Relaxed crystal structures

KCu15Ga16Te32 (P-4), relaxed in HSEsol:
{"group": "P-4", "cell": {"a": 12.102, "c": 11.927}, "sites": [["K", "1a", 0, 0, 0], ["Cu", "1c", 0.5, 0.5, 0], ["Cu", "2g", 0, 0.5, 0], ["Cu", "4h", 0.25, 0.2498, 0.499], ["Cu", "4h", -0.0074, 0.2559, 0.2561], ["Cu", "4h", 0.501, 0.2506, 0.2514], ["Ga", "1b", 0, 0, 0.5], ["Ga", "1d", 0.5, 0.5, 0.5], ["Ga", "2g", 0, 0.5, 0.4984], ["Ga", "4h", 0.2581, 0.2567, 0.0011], ["Ga", "4h", 0.2577, 0.0001, 0.2543], ["Ga", "4h", 0.2503, 0.499, 0.251], ["Te", "4h", 0.1445, 0.1496, 0.1493], ["Te", "4h", 0.6201, 0.1263, 0.1241], ["Te", "4h", 0.1228, 0.6237, 0.1244], ["Te", "4h", 0.6157, 0.6205, 0.1271], ["Te", "4h", 0.3789, 0.1293, 0.3784], ["Te", "4h", 0.8728, 0.1273, 0.3755], ["Te", "4h", 0.374, 0.6286, 0.3761], ["Te", "4h", 0.8757, 0.6279, 0.3764]]}

KCu15Ga16Te32 (P1), no spin, relaxed in HSEsol:
{"group": "P1", "cell": {"a": 12.049, "b": 12.073, "c": 11.93, "alpha": 89.53, "beta": 89.51, "gamma": 90.48}, "sites": [["K", "1a", 0.08, 0.0746, 0.9218], ["Cu", "1a", 0.5063, 0.5055, 0.0019], ["Cu", "1a", 0.0006, 0.4992, 0.0002], ["Cu", "1a", 0.5007, 0.0001, 0.0001], ["Cu", "1a", 0.2496, 0.2479, 0.5017], ["Cu", "1a", 0.7483, 0.2512, 0.499], ["Cu", "1a", 0.2499, 0.7497, 0.5003], ["Cu", "1a", 0.7518, 0.7505, 0.4966], ["Cu", "1a", -0.0093, 0.2584, 0.2597], ["Cu", "1a", -0.0012, 0.7584, 0.2415], ["Cu", "1a", 0.5011, 0.2503, 0.2524], ["Cu", "1a", 0.5016, 0.7509, 0.2495], ["Cu", "1a", 0.2565, 0.9976, 0.7445], ["Cu", "1a", 0.7412, -0.0081, 0.7419], ["Cu", "1a", 0.2491, 0.4965, 0.7507], ["Cu", "1a", 0.7471, 0.5021, 0.7482], ["Ga", "1a", -0.0001, -0.001, 0.4999], ["Ga", "1a", 0.4995, 0.5006, 0.5], ["Ga", "1a", 0.0008, 0.5048, 0.4934], ["Ga", "1a", 0.5053, -0.0007, 0.4969], ["Ga", "1a", 0.2592, 0.2575, 0.0121], ["Ga", "1a", 0.7405, 0.2571, 0.0004], ["Ga", "1a", 0.2578, 0.7373, 0.0016], ["Ga", "1a", 0.7561, 0.7548, 0.0012], ["Ga", "1a", 0.2574, -0.0032, 0.2572], ["Ga", "1a", 0.7552, -0.002, 0.2433], ["Ga", "1a", 0.2501, 0.5008, 0.2528], ["Ga", "1a", 0.7506, 0.5027, 0.2494], ["Ga", "1a", 0.9883, 0.2594, 0.743], ["Ga", "1a", -0.0027, 0.7379, 0.7438], ["Ga", "1a", 0.4988, 0.2493, 0.7498], ["Ga", "1a", 0.4994, 0.7487, 0.7495], ["Te", "1a", 0.1385, 0.1437, 0.1574], ["Te", "1a", 0.6193, 0.1247, 0.1266], ["Te", "1a", 0.1206, 0.6228, 0.1271], ["Te", "1a", 0.6247, 0.629, 0.1254], ["Te", "1a", 0.3874, 0.3832, 0.13], ["Te", "1a", 0.876, 0.3752, 0.1251], ["Te", "1a", 0.379, 0.8726, 0.1244], ["Te", "1a", 0.8878, 0.8862, 0.1125], ["Te", "1a", 0.1237, 0.3751, 0.8779], ["Te", "1a", 0.6193, 0.3831, 0.8734], ["Te", "1a", 0.1453, 0.8438, 0.8544], ["Te", "1a", 0.6229, 0.8761, 0.8759], ["Te", "1a", 0.3732, 0.1209, 0.8787], ["Te", "1a", 0.845, 0.1373, 0.8574], ["Te", "1a", 0.3797, 0.6131, 0.8738], ["Te", "1a", 0.8725, 0.6176, 0.8764], ["Te", "1a", 0.3782, 0.1276, 0.3796], ["Te", "1a", 0.8719, 0.1266, 0.3774], ["Te", "1a", 0.3754, 0.6298, 0.3758], ["Te", "1a", 0.8766, 0.6334, 0.3693], ["Te", "1a", 0.1247, 0.3715, 0.3785], ["Te", "1a", 0.6249, 0.3729, 0.3753], ["Te", "1a", 0.1244, 0.8695, 0.3761], ["Te", "1a", 0.6284, 0.871, 0.3714], ["Te", "1a", 0.3701, 0.3733, 0.6249], ["Te", "1a", 0.8666, 0.3832, 0.6173], ["Te", "1a", 0.3748, 0.8739, 0.6211], ["Te", "1a", 0.8714, 0.8715, 0.6254], ["Te", "1a", 0.1243, 0.1251, 0.6282], ["Te", "1a", 0.627, 0.125, 0.6232], ["Te", "1a", 0.1297, 0.6193, 0.6219], ["Te", "1a", 0.6284, 0.6265, 0.6227]]}

SrCu15ZnGa15Te32 (P1), relaxed in HSEsol:
{"group": "P1", "cell": {"a": 12.032, "b": 12.057, "c": 11.951, "alpha": 89.57, "beta": 89.44, "gamma": 90.51}, "sites": [["Sr", "1a", 0.0846, 0.0817, -0.0808], ["Zn", "1a", 0.265, 0.2595, 0.013], ["Cu", "1a", 0.5077, 0.5081, 0.0012], ["Cu", "1a", 0.0016, 0.4994, -0.0016], ["Cu", "1a", 0.5015, 0.0003, -0.0009], ["Cu", "1a", 0.2505, 0.2489, 0.501], ["Cu", "1a", 0.7482, 0.252, 0.4981], ["Cu", "1a", 0.2508, 0.7496, 0.5004], ["Cu", "1a", 0.7517, 0.7507, 0.4957], ["Cu", "1a", 0.9917, 0.2581, 0.2588], ["Cu", "1a", 0.0004, 0.7597, 0.2394], ["Cu", "1a", 0.5015, 0.2522, 0.2518], ["Cu", "1a", 0.5025, 0.7512, 0.2495], ["Cu", "1a", 0.26, -0.0019, 0.7427], ["Cu", "1a", 0.7419, 0.9933, 0.7416], ["Cu", "1a", 0.2481, 0.4954, 0.7512], ["Cu", "1a", 0.7469, 0.5027, 0.7484], ["Ga", "1a", -0.0002, -0.0009, 0.4986], ["Ga", "1a", 0.4997, 0.5012, 0.4994], ["Ga", "1a", 0.0022, 0.5068, 0.4913], ["Ga", "1a", 0.5064, 0.0008, 0.4952], ["Ga", "1a", 0.7407, 0.2591, 0.002], ["Ga", "1a", 0.2598, 0.738, 0.0038], ["Ga", "1a", 0.7584, 0.757, 0.0003], ["Ga", "1a", 0.2558, -0.0036, 0.2571], ["Ga", "1a", 0.7568, -0.0002, 0.242], ["Ga", "1a", 0.254, 0.5002, 0.2509], ["Ga", "1a", 0.7509, 0.5037, 0.249], ["Ga", "1a", -0.0099, 0.2671, 0.7393], ["Ga", "1a", -0.004, 0.7385, 0.7419], ["Ga", "1a", 0.4971, 0.2479, 0.7497], ["Ga", "1a", 0.5004, 0.7495, 0.7491], ["Te", "1a", 0.1398, 0.1442, 0.157], ["Te", "1a", 0.6195, 0.1253, 0.1263], ["Te", "1a", 0.1213, 0.6223, 0.1266], ["Te", "1a", 0.627, 0.6314, 0.1245], ["Te", "1a", 0.3896, 0.3851, 0.1293], ["Te", "1a", 0.8774, 0.3763, 0.125], ["Te", "1a", 0.3803, 0.8738, 0.1251], ["Te", "1a", 0.8914, 0.8902, 0.1094], ["Te", "1a", 0.1232, 0.3721, 0.8779], ["Te", "1a", 0.6192, 0.3825, 0.8728], ["Te", "1a", 0.1452, 0.8464, 0.8553], ["Te", "1a", 0.6242, 0.8769, 0.8757], ["Te", "1a", 0.3731, 0.1202, 0.8786], ["Te", "1a", 0.8471, 0.1409, 0.8546], ["Te", "1a", 0.3792, 0.6139, 0.8729], ["Te", "1a", 0.8732, 0.6181, 0.8761], ["Te", "1a", 0.3783, 0.1283, 0.3781], ["Te", "1a", 0.8722, 0.1277, 0.3774], ["Te", "1a", 0.376, 0.6308, 0.3758], ["Te", "1a", 0.8776, 0.6352, 0.3677], ["Te", "1a", 0.1258, 0.3724, 0.3772], ["Te", "1a", 0.6257, 0.3738, 0.3751], ["Te", "1a", 0.1247, 0.8683, 0.3769], ["Te", "1a", 0.6299, 0.872, 0.37], ["Te", "1a", 0.3703, 0.3739, 0.6249], ["Te", "1a", 0.8657, 0.386, 0.6141], ["Te", "1a", 0.3768, 0.874, 0.619], ["Te", "1a", 0.8708, 0.8724, 0.6244], ["Te", "1a", 0.124, 0.1256, 0.6284], ["Te", "1a", 0.6275, 0.1261, 0.6227], ["Te", "1a", 0.1306, 0.62, 0.6222], ["Te", "1a", 0.6288, 0.6269, 0.6223]]}

TlCu15Ga16Te32 (P1), relaxed in HSEsol:
{"group": "P1", "cell": {"a": 12.045, "b": 12.063, "c": 11.932, "alpha": 89.68, "beta": 89.58, "gamma": 90.33}, "sites": [["Tl", "1a", 0.0867, 0.0817, 0.9144], ["Cu", "1a", 0.5054, 0.5055, 0.0019], ["Cu", "1a", 0.0007, 0.4998, 0], ["Cu", "1a", 0.5012, 0.0005, -0.0002], ["Cu", "1a", 0.2506, 0.2493, 0.4999], ["Cu", "1a", 0.7487, 0.2515, 0.4986], ["Cu", "1a", 0.2503, 0.7502, 0.5007], ["Cu", "1a", 0.7514, 0.7505, 0.4972], ["Cu", "1a", 0.9912, 0.2575, 0.2589], ["Cu", "1a", 0.9981, 0.7579, 0.2421], ["Cu", "1a", 0.5009, 0.2506, 0.2521], ["Cu", "1a", 0.5011, 0.751, 0.25], ["Cu", "1a", 0.2547, 1.0003, 0.7449], ["Cu", "1a", 0.7416, 0.9919, 0.7426], ["Cu", "1a", 0.2495, 0.497, 0.75], ["Cu", "1a", 0.7475, 0.502, 0.7481], ["Ga", "1a", -0.0001, -0.0005, 0.4987], ["Ga", "1a", 0.4999, 0.5009, 0.4999], ["Ga", "1a", 0.0004, 0.5044, 0.4942], ["Ga", "1a", 0.5046, -0.0004, 0.4978], ["Ga", "1a", 0.2579, 0.2572, 0.009], ["Ga", "1a", 0.7412, 0.2561, 0.0012], ["Ga", "1a", 0.2572, 0.738, 0.0031], ["Ga", "1a", 0.7557, 0.7547, 0.002], ["Ga", "1a", 0.2565, 0.996, 0.257], ["Ga", "1a", 0.7544, 0.9973, 0.2438], ["Ga", "1a", 0.2504, 0.5008, 0.2526], ["Ga", "1a", 0.7506, 0.5024, 0.2495], ["Ga", "1a", 0.9912, 0.2581, 0.7435], ["Ga", "1a", 0.9961, 0.7384, 0.7442], ["Ga", "1a", 0.5006, 0.2502, 0.7498], ["Ga", "1a", 0.4997, 0.749, 0.7494], ["Te", "1a", 0.1363, 0.1412, 0.1545], ["Te", "1a", 0.6193, 0.1246, 0.1269], ["Te", "1a", 0.1203, 0.6229, 0.1275], ["Te", "1a", 0.6244, 0.629, 0.1256], ["Te", "1a", 0.3866, 0.3826, 0.1295], ["Te", "1a", 0.8767, 0.3752, 0.1247], ["Te", "1a", 0.3795, 0.8733, 0.1241], ["Te", "1a", 0.8872, 0.8864, 0.1125], ["Te", "1a", 0.124, 0.3765, 0.8769], ["Te", "1a", 0.621, 0.3834, 0.874], ["Te", "1a", 0.1405, 0.8481, 0.8598], ["Te", "1a", 0.6232, 0.8761, 0.8761], ["Te", "1a", 0.3755, 0.1221, 0.8774], ["Te", "1a", 0.8481, 0.1348, 0.8592], ["Te", "1a", 0.3789, 0.6142, 0.8735], ["Te", "1a", 0.8721, 0.6176, 0.8765], ["Te", "1a", 0.3781, 0.1277, 0.3784], ["Te", "1a", 0.8716, 0.1266, 0.3764], ["Te", "1a", 0.3753, 0.63, 0.3759], ["Te", "1a", 0.8765, 0.633, 0.3698], ["Te", "1a", 0.1249, 0.3717, 0.3774], ["Te", "1a", 0.6251, 0.3728, 0.375], ["Te", "1a", 0.1243, 0.8687, 0.3758], ["Te", "1a", 0.6278, 0.871, 0.3722], ["Te", "1a", 0.371, 0.3736, 0.6246], ["Te", "1a", 0.8672, 0.3824, 0.6178], ["Te", "1a", 0.3743, 0.8745, 0.6221], ["Te", "1a", 0.8717, 0.8722, 0.6247], ["Te", "1a", 0.1254, 0.1262, 0.6245], ["Te", "1a", 0.6282, 0.1252, 0.6233], ["Te", "1a", 0.1299, 0.6203, 0.6223], ["Te", "1a", 0.6288, 0.6264, 0.623]]}

CaCu15ZnGa15Te32 (P1), relaxed in HSEsol:
{"group": "P1", "cell": {"a": 12.062, "b": 12.061, "c": 11.945, "alpha": 89.97, "beta": 89.94, "gamma": 90.08}, "sites": [["Ca", "1a", 0.0048, 0.0055, -0.0029], ["Zn", "1a", 0.2583, 0.257, -0.0031], ["Cu", "1a", 0.5005, 0.5004, 0.0009], ["Cu", "1a", 0.0006, 0.4997, -0.0006], ["Cu", "1a", 0.4996, 0.0002, -0.0012], ["Cu", "1a", 0.2502, 0.2501, 0.4997], ["Cu", "1a", 0.7497, 0.2505, 0.5001], ["Cu", "1a", 0.2504, 0.7496, 0.5003], ["Cu", "1a", 0.7501, 0.75, 0.4994], ["Cu", "1a", 0.9953, 0.2531, 0.2544], ["Cu", "1a", 0.0051, 0.7467, 0.2528], ["Cu", "1a", 0.4999, 0.2523, 0.2511], ["Cu", "1a", 0.4993, 0.7492, 0.2508], ["Cu", "1a", 0.2562, 0.005, 0.7449], ["Cu", "1a", 0.7452, 0.9953, 0.7456], ["Cu", "1a", 0.2493, 0.4987, 0.7491], ["Cu", "1a", 0.749, 0.5001, 0.7487], ["Ga", "1a", 0.0005, 0.0004, 0.5002], ["Ga", "1a", 0.4995, 0.4996, 0.5002], ["Ga", "1a", 0.0006, 0.5003, 0.4971], ["Ga", "1a", 0.5005, 0.0004, 0.5008], ["Ga", "1a", 0.7425, 0.2582, 0.0018], ["Ga", "1a", 0.2574, 0.7416, 0.0024], ["Ga", "1a", 0.7437, 0.7442, -0.0024], ["Ga", "1a", 0.2546, -0.0013, 0.2552], ["Ga", "1a", 0.7434, 0.003, 0.2547], ["Ga", "1a", 0.2538, 0.4979, 0.2494], ["Ga", "1a", 0.75, 0.5002, 0.2508], ["Ga", "1a", 0.0034, 0.2616, 0.7447], ["Ga", "1a", -0.0023, 0.7419, 0.7441], ["Ga", "1a", 0.4986, 0.2468, 0.7503], ["Ga", "1a", 0.4994, 0.7497, 0.7489], ["Te", "1a", 0.1413, 0.1432, 0.1437], ["Te", "1a", 0.6185, 0.1261, 0.1249], ["Te", "1a", 0.1224, 0.6229, 0.1255], ["Te", "1a", 0.6187, 0.6227, 0.1264], ["Te", "1a", 0.3827, 0.378, 0.126], ["Te", "1a", 0.8786, 0.3759, 0.1252], ["Te", "1a", 0.3802, 0.8745, 0.1252], ["Te", "1a", 0.8632, 0.8611, 0.1387], ["Te", "1a", 0.1257, 0.3802, 0.8759], ["Te", "1a", 0.6207, 0.3822, 0.8727], ["Te", "1a", 0.1434, 0.859, 0.857], ["Te", "1a", 0.6238, 0.878, 0.8752], ["Te", "1a", 0.3757, 0.1212, 0.8754], ["Te", "1a", 0.857, 0.1416, 0.8566], ["Te", "1a", 0.3784, 0.6166, 0.873], ["Te", "1a", 0.874, 0.6188, 0.8754], ["Te", "1a", 0.378, 0.1293, 0.3774], ["Te", "1a", 0.8735, 0.1285, 0.3764], ["Te", "1a", 0.3746, 0.6289, 0.3762], ["Te", "1a", 0.8754, 0.6291, 0.375], ["Te", "1a", 0.1253, 0.3718, 0.3753], ["Te", "1a", 0.6257, 0.3715, 0.3761], ["Te", "1a", 0.1259, 0.8708, 0.3766], ["Te", "1a", 0.6227, 0.8703, 0.3768], ["Te", "1a", 0.3714, 0.3741, 0.625], ["Te", "1a", 0.8699, 0.3787, 0.6207], ["Te", "1a", 0.3723, 0.8746, 0.6228], ["Te", "1a", 0.8716, 0.874, 0.6246], ["Te", "1a", 0.128, 0.1263, 0.6252], ["Te", "1a", 0.6288, 0.125, 0.6233], ["Te", "1a", 0.1298, 0.622, 0.6217], ["Te", "1a", 0.6288, 0.6254, 0.6242]]}

CaCu15ZnGa15Te32 (P1), relaxed in r2SCAN:
{"group": "P1", "cell": {"a": 12.143, "b": 12.146, "c": 12.072, "alpha": 89.97, "beta": 89.95, "gamma": 90.06}, "sites": [["Ca", "1a", 0.0038, 0.0042, 0.9985], ["Zn", "1a", 0.2582, 0.2569, 0.9969], ["Cu", "1a", 0.5001, 0.5001, 0.0007], ["Cu", "1a", 0.0005, 0.4994, -0.0008], ["Cu", "1a", 0.4994, 0.0003, -0.0012], ["Cu", "1a", 0.2503, 0.25, 0.4999], ["Cu", "1a", 0.7497, 0.2506, 0.5], ["Cu", "1a", 0.2503, 0.7493, 0.4997], ["Cu", "1a", 0.7498, 0.7499, 0.4996], ["Cu", "1a", 0.9959, 0.2531, 0.2543], ["Cu", "1a", 0.0048, 0.7458, 0.2534], ["Cu", "1a", 0.4998, 0.2522, 0.2507], ["Cu", "1a", 0.4993, 0.7491, 0.2505], ["Cu", "1a", 0.2563, 0.0047, 0.7448], ["Cu", "1a", 0.7448, 0.9956, 0.7453], ["Cu", "1a", 0.2494, 0.4987, 0.7492], ["Cu", "1a", 0.7489, 0.5, 0.7489], ["Ga", "1a", 0.0004, 0.0004, 0.5], ["Ga", "1a", 0.4995, 0.4995, 0.5], ["Ga", "1a", 0.0006, 0.5, 0.4977], ["Ga", "1a", 0.5001, 0.0003, 0.5005], ["Ga", "1a", 0.7426, 0.2579, 0.0016], ["Ga", "1a", 0.2572, 0.7417, 0.0022], ["Ga", "1a", 0.7433, 0.7438, -0.0025], ["Ga", "1a", 0.2545, -0.0008, 0.255], ["Ga", "1a", 0.7429, 0.0029, 0.255], ["Ga", "1a", 0.2534, 0.4977, 0.2492], ["Ga", "1a", 0.75, 0.5, 0.2507], ["Ga", "1a", 0.0035, 0.2612, 0.7447], ["Ga", "1a", -0.0023, 0.7419, 0.7438], ["Ga", "1a", 0.4984, 0.2468, 0.7503], ["Ga", "1a", 0.4993, 0.7497, 0.7487], ["Te", "1a", 0.1402, 0.1431, 0.1427], ["Te", "1a", 0.6169, 0.126, 0.1248], ["Te", "1a", 0.1208, 0.6229, 0.1252], ["Te", "1a", 0.6171, 0.6224, 0.1261], ["Te", "1a", 0.3832, 0.3775, 0.1255], ["Te", "1a", 0.8801, 0.3757, 0.1251], ["Te", "1a", 0.3815, 0.8746, 0.1251], ["Te", "1a", 0.8633, 0.8601, 0.1396], ["Te", "1a", 0.126, 0.381, 0.8759], ["Te", "1a", 0.6207, 0.3833, 0.8729], ["Te", "1a", 0.1429, 0.8604, 0.8573], ["Te", "1a", 0.6236, 0.8794, 0.8751], ["Te", "1a", 0.3753, 0.1204, 0.8755], ["Te", "1a", 0.8574, 0.14, 0.857], ["Te", "1a", 0.3782, 0.6154, 0.8731], ["Te", "1a", 0.874, 0.6175, 0.8752], ["Te", "1a", 0.3779, 0.1307, 0.3773], ["Te", "1a", 0.8735, 0.13, 0.3762], ["Te", "1a", 0.3746, 0.6299, 0.3757], ["Te", "1a", 0.8753, 0.6298, 0.3757], ["Te", "1a", 0.1251, 0.3706, 0.3757], ["Te", "1a", 0.6255, 0.3699, 0.3758], ["Te", "1a", 0.1259, 0.8695, 0.3762], ["Te", "1a", 0.6224, 0.869, 0.377], ["Te", "1a", 0.3698, 0.3742, 0.625], ["Te", "1a", 0.8687, 0.3784, 0.6211], ["Te", "1a", 0.3708, 0.8746, 0.6224], ["Te", "1a", 0.8699, 0.8741, 0.6245], ["Te", "1a", 0.1296, 0.1261, 0.6251], ["Te", "1a", 0.6295, 0.1249, 0.6229], ["Te", "1a", 0.1312, 0.622, 0.6217], ["Te", "1a", 0.63, 0.6252, 0.6242]]}

NaCu15Ga16Te32 (P-4), relaxed in HSEsol:
{"group": "P-4", "cell": {"a": 12.046, "c": 11.923}, "sites": [["Na", "1a", 0, 0, 0], ["Cu", "1c", 0.5, 0.5, 0], ["Cu", "2g", 0, 0.5, 0.0002], ["Cu", "4h", 0.2499, 0.2498, 0.4997], ["Cu", "4h", -0.0036, 0.2536, 0.2537], ["Cu", "4h", 0.5006, 0.2503, 0.2508], ["Ga", "1b", 0, 0, 0.5], ["Ga", "1d", 0.5, 0.5, 0.5], ["Ga", "2g", 0, 0.5, 0.499], ["Ga", "4h", 0.255, 0.2543, 0.0007], ["Ga", "4h", 0.2548, 0.0001, 0.2529], ["Ga", "4h", 0.2501, 0.4997, 0.2506], ["Te", "4h", 0.1345, 0.1385, 0.1381], ["Te", "4h", 0.6202, 0.1257, 0.1245], ["Te", "4h", 0.1219, 0.6244, 0.1247], ["Te", "4h", 0.6178, 0.6222, 0.1264], ["Te", "4h", 0.3774, 0.1294, 0.3772], ["Te", "4h", 0.8739, 0.1281, 0.3751], ["Te", "4h", 0.3745, 0.629, 0.3756], ["Te", "4h", 0.8751, 0.6283, 0.376]]}

YbCu15ZnGa15Te32 (P1), relaxed in HSEsol:
{"group": "P1", "cell": {"a": 12.101, "b": 12.1, "c": 11.954, "alpha": 89.98, "beta": 89.96, "gamma": 90.07}, "sites": [["Yb", "1a", 0.0046, 0.0048, 0.9976], ["Zn", "1a", 0.2589, 0.2573, 0.9967], ["Cu", "1a", 0.5002, 0.5001, 0.0011], ["Cu", "1a", 0.0005, 0.4992, -0.0008], ["Cu", "1a", 0.4994, 0.0002, -0.0013], ["Cu", "1a", 0.2501, 0.2499, 0.4993], ["Cu", "1a", 0.7497, 0.2503, 0.5003], ["Cu", "1a", 0.2505, 0.7493, 0.5006], ["Cu", "1a", 0.7501, 0.7497, 0.4992], ["Cu", "1a", 0.9952, 0.252, 0.2539], ["Cu", "1a", 0.0056, 0.7465, 0.2526], ["Cu", "1a", 0.4999, 0.2524, 0.2514], ["Cu", "1a", 0.4992, 0.7488, 0.2509], ["Cu", "1a", 0.2561, 0.0055, 0.7451], ["Cu", "1a", 0.7457, 0.9948, 0.7463], ["Cu", "1a", 0.2493, 0.4983, 0.7488], ["Cu", "1a", 0.7489, 0.5001, 0.7488], ["Ga", "1a", 0.0004, 0.0001, 0.5003], ["Ga", "1a", 0.4996, 0.4995, 0.5003], ["Ga", "1a", 0.0005, 0.5001, 0.4968], ["Ga", "1a", 0.5006, 0.0001, 0.5014], ["Ga", "1a", 0.742, 0.2584, 0.0018], ["Ga", "1a", 0.2578, 0.7411, 0.0023], ["Ga", "1a", 0.7434, 0.7436, -0.0021], ["Ga", "1a", 0.2546, -0.0014, 0.2554], ["Ga", "1a", 0.743, 0.0028, 0.2549], ["Ga", "1a", 0.2537, 0.4977, 0.2497], ["Ga", "1a", 0.75, 0.5001, 0.2509], ["Ga", "1a", 0.0032, 0.2617, 0.7444], ["Ga", "1a", -0.0021, 0.7417, 0.7442], ["Ga", "1a", 0.499, 0.2466, 0.7501], ["Ga", "1a", 0.4994, 0.7495, 0.749], ["Te", "1a", 0.1427, 0.1432, 0.1442], ["Te", "1a", 0.6198, 0.126, 0.125], ["Te", "1a", 0.1237, 0.6228, 0.1252], ["Te", "1a", 0.6194, 0.6221, 0.1263], ["Te", "1a", 0.3821, 0.3785, 0.1265], ["Te", "1a", 0.8772, 0.3756, 0.1251], ["Te", "1a", 0.3789, 0.8743, 0.1251], ["Te", "1a", 0.8616, 0.8605, 0.1394], ["Te", "1a", 0.1252, 0.3791, 0.8753], ["Te", "1a", 0.6203, 0.3814, 0.873], ["Te", "1a", 0.144, 0.8576, 0.8567], ["Te", "1a", 0.6239, 0.8765, 0.8756], ["Te", "1a", 0.3764, 0.1221, 0.8749], ["Te", "1a", 0.8568, 0.143, 0.8566], ["Te", "1a", 0.3788, 0.6171, 0.8731], ["Te", "1a", 0.874, 0.6202, 0.8756], ["Te", "1a", 0.3782, 0.1275, 0.3777], ["Te", "1a", 0.8733, 0.1269, 0.3765], ["Te", "1a", 0.3745, 0.6276, 0.3766], ["Te", "1a", 0.8758, 0.6282, 0.3746], ["Te", "1a", 0.1246, 0.3725, 0.3749], ["Te", "1a", 0.626, 0.3725, 0.3764], ["Te", "1a", 0.126, 0.8718, 0.3768], ["Te", "1a", 0.6226, 0.8715, 0.377], ["Te", "1a", 0.3727, 0.3737, 0.6247], ["Te", "1a", 0.8711, 0.3788, 0.6205], ["Te", "1a", 0.3731, 0.8747, 0.6234], ["Te", "1a", 0.8728, 0.8736, 0.6249], ["Te", "1a", 0.1265, 0.1263, 0.6251], ["Te", "1a", 0.6283, 0.1242, 0.6237], ["Te", "1a", 0.1283, 0.6219, 0.6215], ["Te", "1a", 0.6276, 0.6255, 0.6242]]}
